Relaxed structures: Cu(001) on Ta-ended TaN(10−11) (tungsten carbide structure)

The metal film is strained to fit the substrate, and the learned potential PET-MAD placed it. DFT then relaxed the substrate's upper half and the film's two nearest planes, with the rest of the film rigid.

The substrate's slab alone (40 N and 40 Ta atoms), relaxed in r2SCAN+rVV10:
80
Lattice="-2.0894 -5.4745 0 15.3886 -2.7372 0 0 0 26.5422" pbc="T T F"
N 2.979 -5.844 5.5
N 7.087 -5.844 5.5
N 11.195 -5.844 5.5
N -0.085 -3.107 5.5
N 4.023 -3.107 5.5
N 8.132 -3.107 5.5
N 12.24 -3.107 5.5
N 0.96 -0.37 5.5
Ta 5.215 -6.698 5.764
Ta 9.324 -6.698 5.764
Ta 13.432 -6.698 5.764
Ta 2.152 -3.961 5.764
Ta 6.26 -3.96 5.764
Ta 10.368 -3.961 5.764
Ta 14.477 -3.961 5.764
Ta 3.196 -1.223 5.764
N 12.356 -7.854 7.324
N 1.076 -5.117 7.324
N 5.184 -5.117 7.324
N 9.293 -5.117 7.324
N 13.401 -5.117 7.324
N 2.121 -2.38 7.324
N 6.229 -2.38 7.324
N 10.338 -2.38 7.324
Ta 3.124 -5.898 7.636
Ta 7.232 -5.898 7.636
Ta 11.341 -5.898 7.636
Ta 0.06 -3.16 7.636
Ta 4.169 -3.16 7.636
Ta 8.277 -3.16 7.636
Ta 12.385 -3.16 7.636
Ta 1.105 -0.423 7.636
N 10.341 -7.083 9.235
N -0.939 -4.346 9.235
N 3.169 -4.346 9.235
N 7.278 -4.346 9.235
N 11.386 -4.346 9.235
N 0.106 -1.608 9.235
N 4.214 -1.608 9.235
N 8.322 -1.608 9.235
Ta 12.395 -7.867 9.552
Ta 1.115 -5.13 9.552
Ta 5.223 -5.13 9.552
Ta 9.332 -5.13 9.552
Ta 13.44 -5.13 9.552
Ta 2.16 -2.392 9.552
Ta 6.268 -2.392 9.552
Ta 10.376 -2.392 9.552
N 4.23 -6.318 11.167
N 8.338 -6.318 11.167
N 12.446 -6.318 11.167
N 1.166 -3.58 11.167
N 5.274 -3.58 11.167
N 9.383 -3.58 11.167
N 13.491 -3.58 11.167
N 2.211 -0.843 11.167
Ta 10.382 -7.097 11.458
Ta -0.899 -4.36 11.458
Ta 3.21 -4.36 11.458
Ta 7.318 -4.36 11.458
Ta 11.426 -4.36 11.458
Ta 0.146 -1.623 11.458
Ta 4.254 -1.623 11.458
Ta 8.363 -1.623 11.458
N 2.251 -5.562 12.994
N 6.359 -5.562 12.994
N 10.467 -5.562 12.994
N -0.813 -2.825 12.994
N 3.295 -2.825 12.994
N 7.404 -2.825 12.994
N 11.512 -2.825 12.994
N 0.232 -0.087 12.994
Ta 4.25 -6.325 13.331
Ta 8.358 -6.325 13.331
Ta 12.466 -6.325 13.331
Ta 1.186 -3.588 13.331
Ta 5.294 -3.588 13.331
Ta 9.403 -3.588 13.331
Ta 13.511 -3.588 13.331
Ta 2.231 -0.85 13.331

The strained film alone (56 Cu atoms), relaxed in r2SCAN+rVV10:
56
Lattice="-2.0894 -5.4745 0 15.3886 -2.7372 0 0 0 26.5422" pbc="T T F"
Cu 11.698 -6.504 15.644
Cu 8.251 -6.308 15.644
Cu 4.804 -6.113 15.644
Cu 1.358 -5.917 15.644
Cu 13.543 -4.744 15.644
Cu 10.097 -4.549 15.644
Cu 6.65 -4.353 15.644
Cu 3.203 -4.158 15.644
Cu -0.244 -3.962 15.644
Cu 11.942 -2.789 15.644
Cu 8.495 -2.593 15.644
Cu 5.048 -2.398 15.644
Cu 1.602 -2.202 15.644
Cu 0 -0.247 15.644
Cu 13.422 -6.6 17.377
Cu 9.976 -6.405 17.377
Cu 6.529 -6.209 17.377
Cu 3.082 -6.014 17.377
Cu 11.821 -4.645 17.377
Cu 8.374 -4.449 17.377
Cu 4.927 -4.254 17.377
Cu 1.481 -4.058 17.377
Cu 13.666 -2.885 17.377
Cu 10.22 -2.69 17.377
Cu 6.773 -2.494 17.377
Cu 3.326 -2.299 17.377
Cu -0.121 -2.103 17.377
Cu 1.725 -0.344 17.377
Cu 11.699 -6.501 19.19
Cu 8.252 -6.305 19.19
Cu 4.805 -6.11 19.19
Cu 1.359 -5.914 19.19
Cu 13.544 -4.741 19.19
Cu 10.098 -4.546 19.19
Cu 6.651 -4.35 19.19
Cu 3.204 -4.155 19.19
Cu -0.243 -3.959 19.19
Cu 11.943 -2.786 19.19
Cu 8.496 -2.591 19.19
Cu 5.049 -2.395 19.19
Cu 1.603 -2.199 19.19
Cu 0.001 -0.244 19.19
Cu 13.422 -6.599 20.97
Cu 9.976 -6.403 20.97
Cu 6.529 -6.208 20.97
Cu 3.082 -6.012 20.97
Cu 11.821 -4.643 20.97
Cu 8.374 -4.448 20.97
Cu 4.927 -4.252 20.97
Cu 1.481 -4.057 20.97
Cu 13.666 -2.884 20.97
Cu 10.22 -2.688 20.97
Cu 6.773 -2.493 20.97
Cu 3.326 -2.297 20.97
Cu -0.121 -2.102 20.97
Cu 1.725 -0.342 20.97
